Relaxed structures: KTlS3

In KTlS3, one S atom in 18 (next to 2 S) was replaced by N or Te. All runs used one cell of 30 atoms, in which the atoms and the lattice relaxed.

KTlS3 (Cc), relaxed in PBEsol:
{"group": "Cc", "cell": {"a": 7.049, "b": 10.097, "c": 7.137, "beta": 90.03}, "sites": [["K", "4a", 0.4997, 0.4074, 0.5035], ["S", "4a", 0.0001, 0.2127, 0.5612], ["S", "4a", 0.2325, 0.1701, 0.3877], ["S", "4a", 0.2675, 0.3294, 0.8874], ["Tl", "4a", 0.0002, 0.4215, 0.201]]}

N substituting for S (next to 2 S) in KTlS3 (Cc), 1 in 18, spin-polarized, relaxed in PBEsol:
30
Lattice="3.3755 -5.1189 6.9898 3.3243 5.1841 7.0593 -7.1013 0.0839 7.2234" pbc="T T T"
K 0.084 0.991 3.577
S 1.615 -3.561 6.262
S 1.432 2.02 6.287
S -1.823 1.556 6.356
K 0.011 -0.909 7.098
S 3.257 -2.954 7.423
S -0.225 2.231 7.547
Tl 3.467 0.934 8.447
Tl -3.578 0.928 8.634
S 1.37 -1.875 9.797
S -1.877 -1.318 9.878
S -2.126 3.269 9.894
S 1.535 3.723 9.902
S -5.635 -1.8 10.018
K 0.063 1.044 10.614
S -0.289 -2.047 11.056
S 3.13 3.028 11.084
S -3.762 3.116 11.183
Tl 3.309 -0.736 11.984
Tl -0.292 4.341 12.13
Tl -3.624 -0.679 12.152
S -2.229 -3.127 13.344
S -1.724 1.767 13.53
S 1.11 1.981 13.521
K -0.092 -0.971 14.137
K -3.631 4.367 14.293
N -0.291 1.738 14.449
Tl 3.229 0.936 15.59
S -2 -1.416 16.968
K -0.097 1.165 17.391

N substituting for S (next to 2 S) in KTlS3 (Cc), 1 in 18, spin-polarized, relaxed in r2SCAN:
30
Lattice="3.4705 -5.1869 7.1676 3.4115 5.2448 7.2361 -7.272 0.0876 7.395" pbc="T T T"
K 0.093 1.053 3.638
S 1.423 2.024 6.44
S 1.679 -3.66 6.469
S -1.84 1.529 6.544
K 0.019 -0.966 7.254
S 3.342 -3.037 7.578
S -0.227 2.206 7.699
Tl 3.59 0.935 8.677
Tl -3.639 0.94 8.863
S 1.365 -1.874 10.044
S -1.894 -1.292 10.141
S -2.212 3.319 10.134
S -5.797 -1.806 10.24
S 1.615 3.817 10.188
K 0.087 1.101 10.862
S -0.295 -2.022 11.289
S 3.231 3.116 11.322
S -3.843 3.211 11.422
Tl 3.428 -0.757 12.31
Tl -3.705 -0.706 12.455
Tl -0.286 4.379 12.46
S -2.327 -3.176 13.662
S -1.728 1.738 13.903
S 1.117 1.975 13.87
K -0.08 -1.031 14.461
K -3.714 4.377 14.621
N -0.279 1.717 14.808
Tl 3.334 0.945 16.006
S -2 -1.38 17.419
K -0.067 1.211 17.786

Te substituting for S (next to 2 S) in KTlS3 (Cc), 1 in 18, relaxed in PBEsol:
30
Lattice="3.5753 -5.0485 7.2084 3.5695 5.0549 7.2157 -7.0829 0.0094 7.1813" pbc="T T T"
K -0.01 0.952 3.614
S 1.939 -3.337 6.437
S -1.639 1.718 6.368
S 1.643 1.704 6.383
K 0.002 -0.953 7.197
K 3.551 4.09 7.234
S 3.599 -2.914 7.644
S -0.002 2.146 7.605
Tl 3.5 0.751 8.61
Tl -3.514 0.85 8.668
S 1.65 -1.717 9.977
S -5.353 -1.569 9.97
S -1.647 -1.617 10.015
S 2.001 3.273 9.98
S -1.898 3.368 10.001
K 0.033 0.971 10.872
S 0.009 -2.157 11.198
S -3.555 2.9 11.209
S 3.663 2.867 11.19
Tl 3.56 -0.791 12.234
Tl 0.004 4.298 12.209
Tl -3.512 -0.728 12.314
S -1.73 1.706 13.53
S -1.845 -3.358 13.593
S 1.865 1.613 13.554
K 0.031 -0.971 14.402
Te 0.068 2.305 15.082
Tl 3.634 0.727 15.812
S -1.604 -1.677 17.173
K 0.023 0.939 18.194

Te substituting for S (next to 2 S) in KTlS3 (Cc), 1 in 18, relaxed in r2SCAN:
30
Lattice="3.7389 -5.141 7.4325 3.6963 5.0937 7.4204 -7.2264 0.0214 7.3233" pbc="T T T"
K -0.056 0.988 3.685
S -1.567 1.787 6.536
S 2.112 -3.361 6.647
S 1.721 1.579 6.59
K -0.022 -1.031 7.361
K 3.597 4.072 7.417
S 3.79 -3.043 7.844
S 0.081 2.112 7.775
Tl 3.604 0.744 8.891
Tl -3.552 0.869 8.885
S -5.412 -1.486 10.239
S -1.919 3.498 10.247
S -1.536 -1.695 10.299
S 1.776 -1.651 10.282
S 2.211 3.225 10.259
K 0.065 1.019 11.136
S -3.572 2.974 11.427
S 0.132 -2.135 11.478
S 3.879 2.913 11.471
Tl -0.087 4.361 12.55
Tl 3.704 -0.856 12.607
Tl -3.556 -0.747 12.613
S -1.591 1.824 13.856
S -1.805 -3.547 13.96
S 2.014 1.435 14.002
K 0.044 -1.058 14.753
Te 0.208 2.276 15.411
Tl 3.836 0.697 16.286
S -1.472 -1.772 17.63
K 0.072 0.962 18.639
